Relaxed surfaces of HfScTaO6 (P42nm)

Miller indices refer to the conventional cell with roughly a = 4.8 Å, c = 9.6 Å. A slab's termination, or an adsorbate's site, needn't be the most stable one. Unless it was free, the lattice is the bulk crystal's, which may come from another functional.

A (100) slab (4 Hf, 24 O, 4 Sc and 4 Ta atoms), relaxed in RPBE:
36
Lattice="4.87 0 0 0 9.5794 0 0 0 24.2975" pbc="T T F"
O 0.618 1.566 7.447
O 0.725 4.923 7.5
O 0.755 7.886 7.524
Sc 0.152 3.191 8.438
Hf 0.156 0.001 8.522
Ta 0.215 6.374 8.569
O 3.828 7.899 9.321
O 3.782 1.527 9.436
O 3.831 4.918 9.353
O 1.493 0.062 10.002
O 1.515 3.129 10.006
O 1.468 6.364 9.979
Ta 2.516 1.601 10.906
Hf 2.558 4.776 10.928
Sc 2.597 7.991 10.924
O 3.416 3.109 11.829
O 3.422 0.099 11.861
O 3.48 6.349 11.917
O 1.045 1.559 12.38
O 0.987 4.889 12.437
O 0.981 7.899 12.469
Sc 0.162 3.201 13.373
Ta 0.081 6.391 13.391
Hf 0.123 9.566 13.37
O 3.903 1.574 14.319
O 3.928 4.852 14.296
O 3.95 7.919 14.292
O 1.396 0.129 14.945
O 1.347 6.317 14.862
O 1.393 3.109 14.976
Ta 2.65 1.585 15.729
Hf 2.591 4.791 15.775
Sc 2.587 7.981 15.859
O 3.16 0.134 16.797
O 3.19 3.096 16.773
O 3.053 6.356 16.851

A (100) slab with H added as an adsorbate (1 H, 8 Hf, 48 O, 8 Sc and 8 Ta atoms, net moment 0.8 μB), relaxed in RPBE with the first 48 atoms held:
73
Lattice="-9.74 0 0 -4.87 -9.5794 0 0 0 24.2975" pbc="T T F"
O -9.122 -8.013 6.197
O -4.252 -8.013 6.197
O -9.015 -4.656 6.25
O -4.145 -4.656 6.25
O -8.985 -1.694 6.274
O -4.115 -1.694 6.274
Sc -9.588 -6.388 7.188
Sc -4.718 -6.388 7.188
Hf -14.454 -9.578 7.272
Hf -9.584 -9.578 7.272
Ta -9.525 -3.205 7.319
Ta -4.655 -3.205 7.319
O -10.779 -4.661 8.103
O -5.909 -4.661 8.103
O -5.912 -1.681 8.071
O -1.042 -1.681 8.071
O -10.828 -8.052 8.186
O -5.958 -8.052 8.186
O -8.272 -3.215 8.729
O -3.402 -3.215 8.729
O -13.117 -9.517 8.752
O -8.247 -9.517 8.752
O -8.225 -6.45 8.756
O -3.355 -6.45 8.756
Ta -12.094 -7.978 9.656
Ta -7.224 -7.978 9.656
Hf -12.052 -4.803 9.678
Hf -7.182 -4.803 9.678
Sc -7.143 -1.588 9.674
Sc -2.273 -1.588 9.674
O -11.188 -9.48 10.611
O -6.318 -9.48 10.611
O -11.194 -6.47 10.579
O -6.324 -6.47 10.579
O -11.13 -3.23 10.667
O -6.26 -3.23 10.667
O -13.565 -8.02 11.13
O -8.695 -8.02 11.13
O -8.753 -4.69 11.187
O -3.883 -4.69 11.187
O -8.759 -1.681 11.219
O -3.889 -1.681 11.219
Sc -9.578 -6.378 12.123
Sc -4.708 -6.378 12.123
Ta -9.659 -3.189 12.141
Ta -4.789 -3.189 12.141
Hf -9.617 -0.014 12.12
Hf -4.747 -0.014 12.12
O -10.689 -8.025 13.123
O -5.818 -7.986 13.11
O -10.705 -4.789 13.094
O -5.798 -4.731 13.085
O -5.784 -1.651 13.076
O -0.945 -1.605 13.097
O -8.311 -9.461 13.686
O -13.203 -9.433 13.731
O -3.454 -6.464 13.72
O -8.411 -3.267 13.655
O -3.491 -3.247 13.66
O -8.336 -6.492 13.772
Hf -12.1 -4.884 14.445
Ta -11.941 -8.045 14.524
Ta -7.072 -7.955 14.51
Hf -7.153 -4.78 14.532
Sc -2.358 -1.485 14.498
Sc -7.151 -1.622 14.603
O -11.412 -9.477 15.588
O -6.628 -9.454 15.58
O -11.475 -6.48 15.57
O -6.516 -6.468 15.561
O -6.708 -3.231 15.641
O -1.945 -3.243 15.765
H -11.247 -3.259 16.628

A (100) slab with H added as an adsorbate (1 H, 8 Hf, 48 O, 8 Sc and 8 Ta atoms, net moment 0.8 μB), relaxed in RPBE with the first 48 atoms held:
73
Lattice="-9.74 0 0 -4.87 -9.5794 0 0 0 24.2975" pbc="T T F"
O -9.122 -8.013 6.197
O -4.252 -8.013 6.197
O -9.015 -4.656 6.25
O -4.145 -4.656 6.25
O -8.985 -1.694 6.274
O -4.115 -1.694 6.274
Sc -9.588 -6.388 7.188
Sc -4.718 -6.388 7.188
Hf -14.454 -9.578 7.272
Hf -9.584 -9.578 7.272
Ta -9.525 -3.205 7.319
Ta -4.655 -3.205 7.319
O -10.779 -4.661 8.103
O -5.909 -4.661 8.103
O -5.912 -1.681 8.071
O -1.042 -1.681 8.071
O -10.828 -8.052 8.186
O -5.958 -8.052 8.186
O -8.272 -3.215 8.729
O -3.402 -3.215 8.729
O -13.117 -9.517 8.752
O -8.247 -9.517 8.752
O -8.225 -6.45 8.756
O -3.355 -6.45 8.756
Ta -12.094 -7.978 9.656
Ta -7.224 -7.978 9.656
Hf -12.052 -4.803 9.678
Hf -7.182 -4.803 9.678
Sc -7.143 -1.588 9.674
Sc -2.273 -1.588 9.674
O -11.188 -9.48 10.611
O -6.318 -9.48 10.611
O -11.194 -6.47 10.579
O -6.324 -6.47 10.579
O -11.13 -3.23 10.667
O -6.26 -3.23 10.667
O -13.565 -8.02 11.13
O -8.695 -8.02 11.13
O -8.753 -4.69 11.187
O -3.883 -4.69 11.187
O -8.759 -1.681 11.219
O -3.889 -1.681 11.219
Sc -9.578 -6.378 12.123
Sc -4.708 -6.378 12.123
Ta -9.659 -3.189 12.141
Ta -4.789 -3.189 12.141
Hf -9.617 -0.014 12.12
Hf -4.747 -0.014 12.12
O -10.661 -7.997 13.117
O -5.85 -8.011 13.112
O -10.658 -4.767 13.086
O -5.824 -4.746 13.09
O -5.786 -1.614 13.083
O -0.92 -1.636 13.091
O -8.374 -3.23 13.644
O -3.507 -3.249 13.64
O -8.311 -9.481 13.706
O -13.196 -9.441 13.706
O -8.297 -6.483 13.833
O -3.485 -6.482 13.753
Ta -7.174 -8.082 14.425
Ta -11.957 -7.986 14.493
Hf -12.022 -4.793 14.521
Hf -7.198 -4.688 14.492
Sc -7.126 -1.555 14.62
Sc -2.241 -1.646 14.644
O -11.459 -9.423 15.596
O -6.609 -9.393 15.625
O -11.458 -6.481 15.568
O -1.777 -3.251 15.632
O -6.645 -3.216 15.623
O -6.665 -6.463 15.723
H -6.119 -6.566 16.516

A (110) slab (6 Hf, 36 O, 6 Sc and 6 Ta atoms), relaxed in RPBE:
54
Lattice="6.8872 0 0 0 9.5794 0 0 0 24.7051" pbc="T T F"
O 0 0.105 7.609
O 0 3.117 7.62
O 0 6.366 7.6
O 2.132 1.563 8.733
O 4.755 1.563 8.733
O 2.197 7.889 8.749
O 4.691 7.889 8.749
Sc 0 7.967 8.704
Ta 0 1.582 8.756
Hf 0 4.817 8.768
O 2.183 4.903 8.752
O 4.704 4.903 8.752
Hf 3.444 0.013 9.023
Sc 3.444 3.181 8.965
Ta 3.444 6.379 9.091
O 0 0.134 10.267
O 0 3.102 10.25
O 0 6.312 10.364
O 3.444 0.061 11.009
O 3.444 3.125 11.027
O 3.444 6.37 10.968
O 1.48 1.545 12.353
O 5.407 1.545 12.353
Ta 3.444 1.612 12.353
Sc 0 3.205 12.353
Hf 3.444 4.737 12.353
O 1.382 4.879 12.353
O 5.506 4.879 12.353
Ta 0 6.382 12.353
O 1.341 7.913 12.353
O 5.546 7.913 12.353
Sc 3.444 8.015 12.353
Hf 0 9.573 12.353
O 3.444 0.061 13.696
O 3.444 3.125 13.678
O 3.444 6.37 13.737
O 0 6.312 14.341
O 0 0.134 14.438
O 0 3.102 14.455
Ta 3.444 6.379 15.614
Hf 3.444 0.013 15.682
Sc 3.444 3.181 15.74
Ta 0 1.582 15.949
Hf 0 4.817 15.937
O 2.132 1.563 15.972
O 4.755 1.563 15.972
O 2.183 4.903 15.953
O 4.704 4.903 15.953
O 2.197 7.889 15.956
O 4.691 7.889 15.956
Sc 0 7.967 16.001
O 0 0.105 17.096
O 0 3.117 17.085
O 0 6.366 17.105

A (110) slab with H added as an adsorbate (1 H, 6 Hf, 36 O, 6 Sc and 6 Ta atoms, net moment 0.5 μB), relaxed in RPBE with the first 36 atoms held:
55
Lattice="6.8872 0 0 0 9.5794 0 0 0 24.7051" pbc="T T F"
O 0 0.105 6.359
O 0 3.117 6.37
O 0 6.366 6.35
Ta 0 1.582 7.506
O 2.132 1.563 7.483
O 4.755 1.563 7.483
Hf 0 4.817 7.518
O 2.183 4.903 7.502
O 4.704 4.903 7.502
O 2.197 7.889 7.499
O 4.691 7.889 7.499
Sc 0 7.967 7.454
Sc 3.444 3.181 7.715
Hf 3.444 0.013 7.773
Ta 3.444 6.379 7.841
O 0 0.134 9.017
O 0 3.102 9
O 0 6.312 9.114
O 3.444 6.37 9.718
O 3.444 0.061 9.759
O 3.444 3.125 9.777
O 1.48 1.545 11.103
O 5.407 1.545 11.103
Ta 3.444 1.612 11.103
Sc 0 3.205 11.103
Hf 3.444 4.737 11.103
O 1.382 4.879 11.103
O 5.506 4.879 11.103
Ta 0 6.382 11.103
O 1.341 7.913 11.103
O 5.546 7.913 11.103
Sc 3.444 8.015 11.103
Hf 0 9.573 11.103
O 3.444 0.061 12.446
O 3.444 3.125 12.428
O 3.444 6.37 12.487
O 0 6.331 13.17
O 6.881 0.1 13.259
O 6.877 3.135 13.268
Ta 3.435 6.38 14.349
Hf 3.439 0.006 14.401
Sc 3.44 3.188 14.439
Hf 6.884 4.718 14.586
Sc 6.885 8.035 14.625
O 2.105 1.55 14.738
O 4.772 1.55 14.74
O 2.147 4.9 14.716
O 4.727 4.904 14.741
O 2.169 7.891 14.718
O 4.705 7.888 14.745
Ta 6.882 1.55 14.777
O 6.879 0.058 15.895
O 6.88 3.119 15.877
O 0.022 6.358 15.981
H 6.517 6.381 16.863
